Relaxed structures: I41/amd Sn(110) on Pm-3m KZnF3(100)

5 cells of Sn(110) on 4 of KZnF3(100), with [1-10] along [010]; the film is strained by +1.3% and −2.2% in the plane and +0.6% along its normal. The learned potential PET-MAD placed the film on the substrate, for up to three pairs of terminations. DFT then relaxed up to 6 Å on each side of the interface, with the rest of the substrate held and the rest of the film rigid, and the same atoms of each slab alone.

The interface (F60K20Sn30Zn20), relaxed in r2SCAN+rVV10:
130
Lattice="-8.0688 0 0 -4.0344 -8.0688 0 0 0 44.8" pbc="T T F"
F -10.091 -6.053 6.793
F -6.057 -6.053 6.793
F -6.057 -2.018 6.793
F -2.022 -2.018 6.793
K -8.072 -4.037 6.962
K -4.037 -4.037 6.962
K -4.037 -0.002 6.962
K -0.003 -0.002 6.962
Zn -10.09 -6.052 8.786
F -8.071 -6.054 8.829
Zn -6.055 -6.052 8.786
F -4.037 -6.054 8.829
F -6.055 -4.035 8.829
F -2.021 -4.035 8.829
F -8.071 -2.02 8.829
Zn -6.055 -2.018 8.786
F -4.037 -2.02 8.829
Zn -2.021 -2.018 8.786
F -6.055 0 8.829
F -2.021 0 8.829
F -10.087 -6.053 10.816
F -6.053 -6.053 10.816
F -6.053 -2.019 10.816
F -2.018 -2.019 10.816
K -8.07 -4.038 10.852
K -4.036 -4.038 10.852
K -4.036 -0.004 10.852
K -0.002 -0.004 10.852
Zn -10.086 -6.052 12.831
F -8.069 -6.052 12.831
Zn -6.052 -6.052 12.831
F -4.034 -6.052 12.831
F -6.052 -4.034 12.831
F -2.017 -4.034 12.831
F -8.069 -2.017 12.831
Zn -6.052 -2.017 12.831
F -4.034 -2.017 12.831
Zn -2.017 -2.017 12.831
F -6.052 0 12.831
F -2.017 0 12.831
F -10.086 -6.052 14.849
F -6.052 -6.052 14.849
K -8.069 -4.034 14.849
K -4.034 -4.034 14.849
F -6.052 -2.017 14.849
F -2.017 -2.017 14.849
K -4.034 0 14.849
K 0 0 14.849
Zn -10.086 -6.052 16.866
F -8.069 -6.052 16.866
Zn -6.052 -6.052 16.866
F -4.034 -6.052 16.866
F -6.052 -4.034 16.866
F -2.017 -4.034 16.866
F -8.069 -2.017 16.866
Zn -6.052 -2.017 16.866
F -4.034 -2.017 16.866
Zn -2.017 -2.017 16.866
F -6.052 0 16.866
F -2.017 0 16.866
F -10.086 -6.052 18.883
F -6.052 -6.052 18.883
K -8.069 -4.034 18.883
K -4.034 -4.034 18.883
F -6.052 -2.017 18.883
F -2.017 -2.017 18.883
K -4.034 0 18.883
K 0 0 18.883
F -10.087 -8.065 20.858
F -6.053 -8.068 20.881
Zn -10.087 -6.057 20.895
F -8.071 -6.042 20.895
Zn -6.053 -6.047 20.891
F -4.034 -6.043 20.897
F -10.088 -4.043 20.917
F -6.052 -4.02 20.922
F -8.068 -2.021 20.895
Zn -6.053 -2.006 20.896
F -4.038 -2.021 20.9
Zn -2.018 -2.018 20.892
K -8.052 -8.062 22.918
K -4.055 -8.062 22.919
F -10.086 -6.153 22.923
F -6.056 -6.067 22.891
K -8.072 -4.031 22.914
K -4.034 -4.03 22.913
F -2.015 -2.009 22.896
F -6.061 -1.886 22.922
F -6.053 -4.064 24.75
F -6.052 -8.067 24.78
F -2.019 -3.985 24.796
F -8.101 -6.052 24.898
Zn -6.052 -6.065 24.895
F -4.009 -6.055 24.892
Zn -10.088 -5.986 24.907
Zn -6.056 -2.066 24.902
F -8.041 -1.993 24.914
F -4.074 -1.993 24.892
Zn -2.021 -1.989 24.899
F -10.087 -8.043 25.278
Sn -6.135 -6.41 27.717
Sn -10.168 -4.933 27.735
Sn -6.106 -3.19 27.723
Sn -2.135 -1.631 27.734
Sn -6.152 -0.085 27.675
Sn -8.365 -3.406 29.601
Sn -0.383 -0.165 29.635
Sn -8.318 -6.649 29.654
Sn -4.337 -5.014 29.653
Sn -4.298 -1.8 29.714
Sn -2.378 -3.082 31.846
Sn -6.396 -7.918 31.9
Sn -10.435 -6.297 31.86
Sn -6.39 -4.708 31.875
Sn -6.394 -1.461 31.871
Sn -4.527 -6.698 33.89
Sn -8.562 -5.084 33.89
Sn -4.527 -3.47 33.89
Sn -8.562 -1.856 33.89
Sn -4.527 -0.243 33.89
Sn -10.578 -7.517 36.021
Sn -6.543 -5.903 36.021
Sn -2.509 -4.289 36.021
Sn -6.543 -2.675 36.021
Sn -2.509 -1.062 36.021
Sn -8.562 -6.705 38.036
Sn -4.527 -5.091 38.036
Sn -8.562 -3.477 38.036
Sn -4.527 -1.863 38.036
Sn -0.493 -0.25 38.036

The strained slab of I41/amd Sn(110) alone (Sn30), relaxed in r2SCAN+rVV10:
30
Lattice="-8.0688 0 0 -4.0344 -8.0688 0 0 0 24" pbc="T T F"
Sn -10.198 -8.042 6.82
Sn -6.164 -6.428 6.82
Sn -10.198 -4.815 6.82
Sn -6.164 -3.201 6.82
Sn -2.13 -1.587 6.82
Sn -8.404 -6.572 8.758
Sn -4.37 -4.959 8.758
Sn -8.404 -3.345 8.758
Sn -4.369 -1.731 8.758
Sn -0.335 -0.117 8.757
Sn -6.411 -7.893 10.992
Sn -10.445 -6.28 10.992
Sn -6.411 -4.666 10.992
Sn -2.377 -3.052 10.992
Sn -6.411 -1.438 10.992
Sn -4.564 -6.611 13.003
Sn -8.599 -4.997 13.003
Sn -4.564 -3.383 13.003
Sn -8.599 -1.769 13.003
Sn -4.564 -0.156 13.003
Sn -10.614 -7.43 15.134
Sn -6.58 -5.816 15.134
Sn -2.546 -4.202 15.134
Sn -6.58 -2.588 15.134
Sn -2.546 -0.975 15.134
Sn -8.599 -6.618 17.149
Sn -4.564 -5.004 17.149
Sn -8.599 -3.39 17.149
Sn -4.564 -1.776 17.149
Sn -0.53 -0.163 17.149

The interface (F60K20Sn30Zn20), relaxed in r2SCAN+rVV10:
130
Lattice="-8.0688 0 0 -4.0344 -8.0688 0 0 0 44.8" pbc="T T F"
F -8.075 -6.049 6.709
F -4.041 -6.049 6.709
F -6.061 -4.036 6.707
F -2.027 -4.036 6.707
F -8.075 -2.014 6.709
F -4.041 -2.014 6.709
F -6.061 -0.002 6.707
F -2.027 -0.002 6.707
Zn -10.094 -6.051 6.775
Zn -6.059 -6.051 6.775
Zn -6.059 -2.017 6.775
Zn -2.025 -2.017 6.775
K -8.074 -4.035 8.694
K -4.039 -4.035 8.694
K -4.039 -0.001 8.694
K -0.005 -0.001 8.694
F -10.09 -6.052 8.762
F -6.055 -6.052 8.762
F -6.055 -2.018 8.762
F -2.021 -2.018 8.762
F -10.091 -8.067 10.773
F -6.056 -8.067 10.773
Zn -10.09 -6.05 10.776
F -8.073 -6.052 10.772
Zn -6.055 -6.05 10.776
F -4.038 -6.052 10.772
F -6.056 -4.033 10.773
F -2.022 -4.033 10.773
F -8.073 -2.018 10.772
Zn -6.055 -2.016 10.776
F -4.038 -2.018 10.772
Zn -2.021 -2.016 10.776
F -10.086 -6.052 12.787
F -6.052 -6.052 12.787
K -8.069 -4.034 12.787
K -4.034 -4.034 12.787
F -6.052 -2.017 12.787
F -2.017 -2.017 12.787
K -4.034 0 12.787
K 0 0 12.787
Zn -10.086 -6.052 14.804
F -8.069 -6.052 14.804
Zn -6.052 -6.052 14.804
F -4.034 -6.052 14.804
F -6.052 -4.034 14.804
F -2.017 -4.034 14.804
F -8.069 -2.017 14.804
Zn -6.052 -2.017 14.804
F -4.034 -2.017 14.804
Zn -2.017 -2.017 14.804
F -6.052 0 14.804
F -2.017 0 14.804
F -10.086 -6.052 16.821
F -6.052 -6.052 16.821
K -8.069 -4.034 16.821
K -4.034 -4.034 16.821
F -6.052 -2.017 16.821
F -2.017 -2.017 16.821
K -4.034 0 16.821
K 0 0 16.821
Zn -10.086 -6.052 18.838
F -8.069 -6.052 18.838
Zn -6.052 -6.052 18.838
F -4.034 -6.052 18.838
F -6.052 -4.034 18.838
F -2.017 -4.034 18.838
F -8.069 -2.017 18.838
Zn -6.052 -2.017 18.838
F -4.034 -2.017 18.838
Zn -2.017 -2.017 18.838
F -6.052 0 18.838
F -2.017 0 18.838
K -8.068 -4.034 20.827
K -4.033 -4.034 20.828
F -6.049 -2.018 20.849
K -8.067 0 20.828
K -4.034 0 20.828
F -10.086 -6.054 20.851
F -6.05 -6.047 20.851
F -2.018 -2.018 20.851
F -8.067 -6.052 22.832
F -4.032 -6.051 22.835
F -10.082 -4.038 22.826
F -6.047 -4.032 22.841
F -8.065 -2.017 22.828
F -4.034 -2.017 22.834
F -6.048 0.001 22.834
F -2.013 0.001 22.827
Zn -10.083 -6.053 22.878
Zn -6.049 -6.05 22.877
Zn -6.049 -2.016 22.881
Zn -2.014 -2.018 22.874
K -8.069 -4.036 24.702
K -4.015 -4.033 24.708
K -4.016 -0.004 24.706
K 0 0.001 24.703
F -10.085 -6.056 24.868
F -6.055 -6.049 24.861
F -6.054 -2.005 24.875
F -2.017 -2.026 24.851
Sn -9.972 -6.847 27.939
Sn -5.927 -5.26 27.945
Sn -5.917 -2.037 27.9
Sn -1.918 -3.614 28.011
Sn -1.903 -0.4 28.008
Sn -4.126 -7.004 29.91
Sn -8.163 -5.42 29.892
Sn -4.154 -3.788 29.925
Sn -8.139 -2.178 29.89
Sn -4.151 -0.577 29.907
Sn -6.165 -6.698 32.15
Sn -10.206 -5.075 32.138
Sn -2.133 -1.849 32.137
Sn -6.165 -3.468 32.161
Sn -6.17 -0.235 32.15
Sn -8.34 -7.056 34.162
Sn -4.306 -5.442 34.162
Sn -8.34 -3.829 34.162
Sn -4.306 -2.215 34.162
Sn -8.34 -0.601 34.162
Sn -6.322 -7.875 36.293
Sn -10.356 -6.262 36.293
Sn -6.322 -4.648 36.293
Sn -2.287 -3.034 36.293
Sn -6.322 -1.42 36.293
Sn -4.306 -7.063 38.308
Sn -8.34 -5.449 38.308
Sn -4.306 -3.836 38.308
Sn -8.34 -2.222 38.308
Sn -4.306 -0.608 38.308
